Relaxed surfaces of SnTeTa2Fe2 (P-4m2)

Miller indices refer to the conventional cell with roughly a = 4.2 Å, c = 5.9 Å. A slab's termination, or an adsorbate's site, needn't be the most stable one. Unless it was free, the lattice is the bulk crystal's, which may come from another functional.

A (101) slab (10 Fe, 5 Sn, 10 Ta and 5 Te atoms), relaxed in r2SCAN+rVV10 with the first 14 atoms held:
30
Lattice="4.1727 0 0 0 7.2272 0 0 0 30.2314" pbc="T T F"
Fe 0 2.355 11.67
Fe 2.086 6.077 11.747
Ta 0 0 12.56
Ta 2.086 3.613 12.56
Sn 0 2.409 14.264
Te 2.086 6.022 14.264
Fe 0 7.173 15.077
Fe 2.086 3.668 15.154
Ta 2.086 1.204 15.967
Ta 0 4.818 15.967
Sn 0 0 17.671
Te 2.086 3.613 17.671
Fe 0 4.763 18.484
Fe 2.086 1.259 18.561
Te 2.086 3.6 7.427
Sn 0 7.224 7.572
Fe 0 4.78 8.27
Fe 2.086 1.225 8.391
Ta 0 2.433 9.129
Ta 2.086 5.989 9.128
Te 2.086 1.198 10.859
Sn 0 4.822 10.861
Ta 0 2.401 19.373
Ta 2.086 6.03 19.352
Te 2.086 1.202 21.123
Sn 0 4.826 21.066
Fe 0 2.363 21.913
Fe 2.086 6.066 21.953
Ta 2.086 3.66 22.685
Ta 0 7.191 22.747

A (112) slab (10 Fe, 5 Sn, 10 Ta and 5 Te atoms), relaxed in r2SCAN+rVV10:
30
Lattice="5.9011 0 0 0 8.3453 0 0 0 23.3394" pbc="T T F"
Sn 0.077 4.178 7.304
Te 0.089 8.335 7.311
Ta 2.972 0.033 7.596
Fe 4.407 2.033 7.581
Ta 2.964 4.144 7.643
Fe 4.356 6.312 7.663
Ta 5.854 2.07 9.525
Ta 5.851 6.277 9.518
Fe 1.505 8.308 9.524
Sn 2.919 2.08 9.64
Fe 1.5 4.214 9.597
Te 2.909 6.266 9.621
Fe 4.418 6.212 11.612
Sn 0.01 0 11.67
Ta 2.963 0 11.67
Fe 4.418 2.133 11.728
Ta 2.953 4.172 11.67
Te 5.899 4.172 11.67
Te 2.909 2.079 13.718
Fe 1.5 4.131 13.742
Sn 2.919 6.265 13.7
Fe 1.505 0.036 13.815
Ta 5.851 2.068 13.822
Ta 5.854 6.275 13.814
Fe 4.356 2.032 15.676
Ta 2.964 4.201 15.696
Ta 2.972 8.312 15.744
Fe 4.407 6.312 15.758
Te 0.089 0.009 16.028
Sn 0.077 4.167 16.036

A (100) slab (8 Fe, 4 Sn, 8 Ta and 4 Te atoms), relaxed in r2SCAN+rVV10 with the first 12 atoms held:
24
Lattice="4.1727 0 0 0 5.9009 0 0 0 29.5046" pbc="T T F"
Sn 0 0 11.623
Fe 2.086 1.542 11.623
Ta 0 2.95 11.623
Ta 2.086 0 13.709
Te 2.086 2.95 13.709
Fe 0 4.359 13.709
Sn 0 0 15.795
Fe 2.086 1.542 15.795
Ta 0 2.95 15.795
Ta 2.086 0 17.882
Te 2.086 2.95 17.882
Fe 0 4.359 17.882
Sn 0 5.868 7.293
Ta 0 2.938 7.523
Fe 2.086 1.554 7.615
Ta 2.086 0.033 9.487
Fe 0 4.333 9.503
Te 2.086 2.983 9.574
Sn 0 0.047 19.908
Fe 2.086 1.529 19.98
Ta 0 3.013 20.035
Ta 2.086 0.019 21.906
Fe 0 4.458 21.961
Te 2.086 2.885 22.252

A (201) slab (12 Fe, 6 Sn, 12 Ta and 6 Te atoms), relaxed in r2SCAN+rVV10 with the first 14 atoms held:
36
Lattice="4.1727 0 0 0 12.5178 0 0 0 26.7022" pbc="T T F"
Ta 2.086 4.868 11.384
Sn 0 11.127 11.384
Fe 2.086 0.063 11.898
Ta 0 1.391 12.368
Te 2.086 7.65 12.368
Fe 0 8.978 12.837
Sn 0 4.172 13.351
Ta 2.086 10.431 13.351
Fe 2.086 5.626 13.865
Te 2.086 0.695 14.335
Ta 0 6.954 14.335
Fe 0 2.023 14.804
Ta 2.086 3.477 15.318
Sn 0 9.736 15.318
Sn 0 0.1 7.528
Fe 2.086 1.456 8.119
Te 2.086 9.051 8.413
Ta 0 2.824 8.526
Fe 0 10.422 8.9
Sn 0 5.589 9.347
Ta 2.086 11.83 9.399
Fe 2.086 6.999 9.983
Ta 0 8.347 10.35
Te 2.086 2.089 10.449
Fe 0 3.395 10.852
Fe 2.086 11.157 15.856
Te 2.086 6.291 16.327
Ta 0 0.011 16.378
Fe 0 7.592 16.809
Sn 0 2.851 17.229
Ta 2.086 9.055 17.246
Fe 2.086 4.257 17.776
Ta 0 5.582 18.255
Te 2.086 11.7 18.44
Fe 0 0.793 18.683
Ta 2.086 2.199 19.068

A (113) slab (28 Fe, 14 Sn, 28 Ta and 14 Te atoms), relaxed in r2SCAN+rVV10:
84
Lattice="5.9011 0 0 0 21.2766 0 0 0 26.3565" pbc="T T F"
Te 5.839 12.164 7.474
Ta 4.443 3.174 7.833
Fe 4.596 14.375 7.926
Fe 1.452 3.69 8.04
Sn 3.097 5.777 8.034
Sn 0.166 16.518 8.048
Ta 0.163 5.576 8.432
Ta 3.079 16.374 8.406
Fe 1.482 7.731 8.835
Fe 4.399 18.53 8.82
Te 3.035 9.774 8.914
Te 0.071 20.623 8.91
Ta 0.05 9.797 9.096
Ta 2.954 20.584 9.147
Fe 1.486 11.739 9.448
Fe 4.346 1.311 9.455
Sn 2.956 13.822 9.803
Ta 0.012 13.961 9.783
Ta 2.912 3.308 10.032
Sn 0.054 3.175 10.117
Fe 4.463 5.275 10.35
Fe 1.575 16.038 10.279
Ta 5.896 18.092 10.621
Ta 2.938 7.344 10.678
Te 2.95 18.074 10.727
Te 5.891 7.344 10.752
Fe 4.473 9.361 11.054
Fe 1.533 20.084 11.069
Ta 2.977 11.406 11.456
Sn 0.025 11.458 11.506
Ta 0.027 0.768 11.593
Sn 2.985 0.857 11.621
Fe 4.445 13.53 11.937
Fe 1.483 2.893 12.153
Ta 2.989 15.541 12.254
Te 0.02 15.581 12.252
Ta 0.022 4.908 12.446
Te 2.975 4.938 12.452
Fe 1.481 6.923 12.735
Fe 4.467 17.591 12.667
Ta 0.027 9.001 13.178
Sn 2.983 9.001 13.178
Sn 0.064 19.64 13.178
Ta 3.014 19.64 13.178
Fe 1.481 11.08 13.621
Fe 4.467 0.412 13.689
Ta 0.022 13.095 13.91
Te 2.975 13.065 13.904
Te 0.02 2.422 14.104
Ta 2.989 2.462 14.102
Fe 1.483 15.11 14.203
Fe 4.445 4.472 14.419
Sn 2.985 17.146 14.735
Ta 0.027 17.235 14.763
Sn 0.025 6.545 14.85
Ta 2.977 6.597 14.901
Fe 4.473 8.642 15.303
Fe 1.533 19.196 15.287
Te 5.891 10.659 15.605
Te 2.95 21.205 15.63
Ta 2.938 10.659 15.679
Ta 5.896 21.187 15.735
Fe 4.463 12.727 16.007
Fe 1.575 1.965 16.078
Sn 0.054 14.828 16.24
Ta 2.912 14.695 16.325
Ta 0.012 4.042 16.574
Sn 2.956 4.18 16.554
Fe 1.486 6.264 16.908
Fe 4.346 16.692 16.902
Ta 2.954 18.696 17.21
Ta 0.05 8.205 17.26
Te 3.035 8.228 17.443
Te 0.071 18.656 17.447
Fe 1.482 10.272 17.521
Fe 4.399 20.749 17.536
Ta 0.163 12.427 17.924
Ta 3.079 1.629 17.951
Sn 0.166 1.485 18.308
Sn 3.097 12.225 18.322
Fe 1.452 14.313 18.317
Fe 4.596 3.627 18.431
Ta 4.443 14.829 18.523
Te 5.839 5.839 18.882

A (102) slab (30 Fe, 15 Sn, 30 Ta and 15 Te atoms), relaxed in r2SCAN+rVV10 with the first 36 atoms held:
90
Lattice="11.0399 0 0 -4.7315 11.5896 0 0 0 25.8495" pbc="T T F"
Ta 8.674 1.288 11.118
Te 2.365 3.219 11.118
Ta 7.097 5.151 11.118
Te 0.788 7.082 11.118
Ta 5.52 9.014 11.118
Te -0.789 10.946 11.118
Fe 0.035 2.268 11.172
Fe -1.542 6.131 11.172
Fe -3.119 9.994 11.172
Ta 1.577 0.644 12.322
Fe 3.907 1.595 12.268
Sn 6.308 2.575 12.322
Ta 0 4.507 12.322
Fe 2.33 5.458 12.268
Sn 4.731 6.439 12.322
Ta -1.577 8.37 12.322
Fe 0.753 9.321 12.268
Sn 3.154 10.302 12.322
Ta 5.52 0 13.527
Te -0.789 1.931 13.527
Ta 3.942 3.863 13.527
Te -2.366 5.795 13.527
Ta 2.365 7.726 13.527
Te -3.943 9.658 13.527
Fe 7.921 0.98 13.581
Fe 6.344 4.843 13.581
Fe 4.767 8.707 13.581
Fe 0.753 0.307 14.677
Sn 3.154 1.288 14.732
Ta 7.885 3.219 14.732
Fe -0.825 4.17 14.677
Sn 1.577 5.151 14.732
Ta 6.308 7.082 14.732
Fe -2.402 8.034 14.677
Sn 0 9.014 14.732
Ta 4.731 10.946 14.732
Sn 3.152 1.297 7.522
Sn 1.551 5.142 7.495
Fe -2.604 8.28 7.55
Sn -0.092 8.969 7.529
Fe 0.659 0.288 7.591
Fe -0.678 3.859 7.558
Ta 6.632 6.888 7.644
Ta 6.189 9.58 8.108
Ta 9.577 1.432 8.258
Te 7.012 0.586 8.586
Te 5.571 4.415 8.588
Ta -0.853 6.408 8.62
Te 3.775 8.325 8.563
Ta 0.913 2.62 8.704
Ta -2.305 10.401 8.746
Fe 3.195 3.575 8.804
Fe 1.465 7.362 8.786
Fe -0.013 11.26 8.798
Fe 5.557 6.832 9.752
Ta 4.762 1.94 9.897
Fe 7.113 2.828 9.895
Sn 9.434 3.897 9.899
Ta 3.182 5.789 9.868
Ta 1.579 9.657 9.896
Fe 3.972 10.592 9.866
Sn -3.088 7.747 9.987
Sn 0.042 0.009 10.079
Te 7.069 0.633 15.932
Te 5.493 4.495 15.935
Te 3.914 8.36 15.935
Ta 0.78 2.573 15.985
Fe 3.22 3.568 15.962
Ta -0.797 6.434 15.985
Fe 1.642 7.432 15.961
Ta -2.374 10.299 15.986
Fe 0.065 11.294 15.962
Fe 7.044 2.874 17.082
Fe 5.467 6.74 17.081
Fe 3.889 10.603 17.082
Sn 0.007 0.004 17.154
Ta 4.706 1.921 17.181
Sn -1.571 3.866 17.153
Ta 3.128 5.784 17.18
Sn -3.147 7.729 17.154
Ta 1.55 9.648 17.181
Ta 8.68 1.291 18.203
Fe -0.044 2.236 18.227
Ta 7.104 5.154 18.204
Fe -1.624 6.097 18.229
Ta 5.527 9.017 18.203
Fe -3.199 9.962 18.227
Te 2.458 3.256 18.427
Te 0.88 7.121 18.426
Te -0.697 10.983 18.427
